Relaxed structures: P-3m1 HfSe2(0001) on P63/mmc K3As(0001)

7 cells of HfSe2(0001) on 3 of K3As(0001), with [5-4-10] along [1-100]; the film is strained by +0.3% and +0.3% in the plane and −0.1% along its normal. The learned potential PET-MAD placed the film on the substrate, for up to three pairs of terminations. DFT then relaxed up to 6 Å on each side of the interface, with the rest of the substrate held and the rest of the film rigid, and the same atoms of each slab alone.

The interface (15 As, 28 Hf, 45 K and 56 Se atoms), relaxed in r2SCAN+rVV10:
144
Lattice="0 9.9675 0 -8.6321 -4.9838 0 0 0 61.44" pbc="T T F"
K -8.626 -1.656 6.646
K -2.871 -1.656 6.646
K -5.748 3.327 6.646
K -5.749 0.001 8.404
As -2.884 1.655 8.399
K -8.626 4.985 8.404
K -2.871 4.985 8.404
As -5.761 6.639 8.399
As -0.006 6.639 8.399
K -2.879 -1.662 10.145
K -5.756 3.322 10.145
K -0.001 3.322 10.145
K -5.755 -3.323 11.829
K -2.877 1.661 11.829
K 0 6.645 11.829
As -2.877 -1.661 13.538
K -5.755 0 13.538
K 0 0 13.538
As -5.755 3.322 13.538
As 0 3.322 13.538
K -2.877 4.984 13.538
K -5.755 -3.323 15.247
K -2.877 1.661 15.247
K 0 6.645 15.247
K -2.877 -1.661 16.914
K -5.755 3.322 16.914
K 0 3.322 16.914
As -5.755 -3.323 18.623
K -5.755 0 18.623
K 0 0 18.623
As -2.877 1.661 18.623
K -2.877 4.984 18.623
As 0 6.645 18.623
K -2.877 -1.661 20.332
K -5.755 3.322 20.332
K 0 3.322 20.332
K -5.755 -3.323 21.999
K -2.877 1.661 21.999
K 0 6.645 21.999
As -2.877 -1.661 23.708
K -5.755 0 23.708
K 0 0 23.708
As -5.755 3.322 23.708
As 0 3.322 23.708
K -2.877 4.984 23.708
K -5.755 -3.323 25.417
K -2.877 1.661 25.417
K 0 6.645 25.417
K -0.315 3.236 27.306
K -5.664 3.673 27.309
K -2.602 8.097 27.316
K -5.734 0.018 27.657
As -5.704 -3.151 28.679
As -8.495 1.585 28.674
As -3.006 1.654 28.677
K -8.618 -4.95 29.9
K -2.847 5.032 30.147
K -7.654 -1.259 30.644
K -3.666 -0.951 30.646
K -5.906 2.39 30.642
Se -6.953 -3.475 33.106
Se -5.731 0.089 33.104
Se -2.034 0.81 33.101
Se -8.206 2.931 33.104
Se -4.476 3.673 33.15
Se -0.829 4.374 33.149
Se -3.25 7.176 33.15
Hf -8.607 -4.894 34.684
Hf -7.384 -1.357 34.72
Hf -3.65 -0.621 34.716
Hf -6.152 2.244 34.718
Hf -2.437 2.924 34.734
Hf -4.914 5.791 34.739
Hf -1.2 6.503 34.741
Se -5.309 -2.022 36.248
Se -7.758 0.802 36.248
Se -4.087 1.512 36.248
Se -0.373 2.224 36.256
Se -6.553 4.37 36.254
Se -2.842 5.08 36.267
Se -1.602 8.652 36.255
Se -6.947 -3.459 39.338
Se -5.714 0.101 39.338
Se -2.014 0.813 39.338
Se -8.18 2.948 39.338
Se -4.481 3.66 39.338
Se -0.781 4.372 39.338
Se -3.248 7.22 39.338
Hf -8.591 -4.882 40.887
Hf -7.358 -1.323 40.887
Hf -3.659 -0.611 40.887
Hf -6.125 2.237 40.887
Hf -2.425 2.949 40.887
Hf -4.892 5.797 40.887
Hf -1.192 6.509 40.887
Se -5.302 -2.035 42.437
Se -7.769 0.813 42.437
Se -4.069 1.525 42.437
Se -0.37 2.237 42.437
Se -6.535 4.373 42.437
Se -2.836 5.085 42.437
Se -1.603 8.645 42.437
Se -6.947 -3.459 45.523
Se -5.714 0.101 45.523
Se -2.014 0.813 45.523
Se -8.18 2.948 45.523
Se -4.481 3.66 45.523
Se -0.781 4.372 45.523
Se -3.248 7.22 45.523
Hf -8.591 -4.882 47.073
Hf -7.358 -1.323 47.073
Hf -3.659 -0.611 47.073
Hf -6.125 2.237 47.073
Hf -2.425 2.949 47.073
Hf -4.892 5.797 47.073
Hf -1.192 6.509 47.073
Se -5.302 -2.035 48.623
Se -7.769 0.813 48.623
Se -4.069 1.525 48.623
Se -0.37 2.237 48.623
Se -6.535 4.373 48.623
Se -2.836 5.085 48.623
Se -1.603 8.645 48.623
Se -6.946 -3.454 51.716
Se -5.713 0.106 51.716
Se -2.013 0.817 51.716
Se -8.179 2.953 51.716
Se -4.48 3.665 51.716
Se -0.78 4.377 51.716
Se -3.247 7.225 51.716
Hf -8.582 -4.88 53.262
Hf -7.349 -1.32 53.262
Hf -3.649 -0.608 53.262
Hf -6.115 2.24 53.262
Hf -2.416 2.952 53.262
Hf -4.882 5.8 53.262
Hf -1.183 6.512 53.262
Se -5.301 -2.033 54.81
Se -7.767 0.815 54.81
Se -4.068 1.527 54.81
Se -0.368 2.239 54.81
Se -6.534 4.375 54.81
Se -2.835 5.087 54.81
Se -1.602 8.647 54.81

The strained slab of P-3m1 HfSe2(0001) alone (28 Hf and 56 Se atoms), relaxed in r2SCAN+rVV10:
84
Lattice="0 9.9675 0 -8.6321 -4.9838 0 0 0 35.84" pbc="T T F"
Se -6.968 -3.446 7.079
Se -5.735 0.114 7.079
Se -2.035 0.826 7.079
Se -8.201 2.962 7.079
Se -4.502 3.674 7.079
Se -0.802 4.386 7.079
Se -3.269 7.234 7.079
Hf -8.611 -4.872 8.632
Hf -7.378 -1.312 8.632
Hf -3.679 -0.6 8.632
Hf -6.145 2.248 8.632
Hf -2.446 2.96 8.632
Hf -4.912 5.808 8.632
Hf -1.212 6.52 8.631
Se -5.322 -2.023 10.184
Se -7.789 0.825 10.184
Se -4.089 1.537 10.184
Se -0.39 2.249 10.184
Se -6.556 4.385 10.184
Se -2.856 5.097 10.184
Se -1.623 8.656 10.184
Se -6.953 -3.455 13.285
Se -5.72 0.105 13.285
Se -2.02 0.817 13.285
Se -8.186 2.953 13.285
Se -4.487 3.665 13.285
Se -0.787 4.377 13.285
Se -3.253 7.225 13.285
Hf -8.597 -4.878 14.835
Hf -7.364 -1.318 14.835
Hf -3.664 -0.606 14.835
Hf -6.131 2.242 14.835
Hf -2.431 2.954 14.835
Hf -4.897 5.801 14.835
Hf -1.198 6.513 14.835
Se -5.308 -2.03 16.385
Se -7.774 0.818 16.385
Se -4.075 1.53 16.385
Se -0.376 2.242 16.385
Se -6.541 4.377 16.385
Se -2.842 5.089 16.385
Se -1.609 8.649 16.385
Se -6.953 -3.455 19.471
Se -5.72 0.105 19.471
Se -2.02 0.817 19.471
Se -8.186 2.953 19.471
Se -4.487 3.665 19.471
Se -0.787 4.377 19.471
Se -3.253 7.225 19.471
Hf -8.597 -4.878 21.021
Hf -7.364 -1.318 21.021
Hf -3.664 -0.606 21.021
Hf -6.131 2.242 21.021
Hf -2.431 2.954 21.021
Hf -4.897 5.801 21.021
Hf -1.198 6.513 21.021
Se -5.308 -2.03 22.57
Se -7.774 0.818 22.57
Se -4.075 1.53 22.57
Se -0.376 2.242 22.57
Se -6.541 4.377 22.57
Se -2.842 5.089 22.57
Se -1.609 8.649 22.57
Se -6.952 -3.45 25.663
Se -5.719 0.11 25.663
Se -2.019 0.822 25.663
Se -8.185 2.958 25.663
Se -4.486 3.67 25.663
Se -0.786 4.382 25.663
Se -3.252 7.23 25.663
Hf -8.588 -4.875 27.209
Hf -7.354 -1.315 27.209
Hf -3.655 -0.603 27.209
Hf -6.121 2.245 27.209
Hf -2.422 2.957 27.209
Hf -4.888 5.804 27.209
Hf -1.189 6.516 27.209
Se -5.307 -2.028 28.758
Se -7.773 0.82 28.758
Se -4.074 1.532 28.758
Se -0.374 2.244 28.758
Se -6.54 4.379 28.758
Se -2.841 5.092 28.758
Se -1.607 8.651 28.758
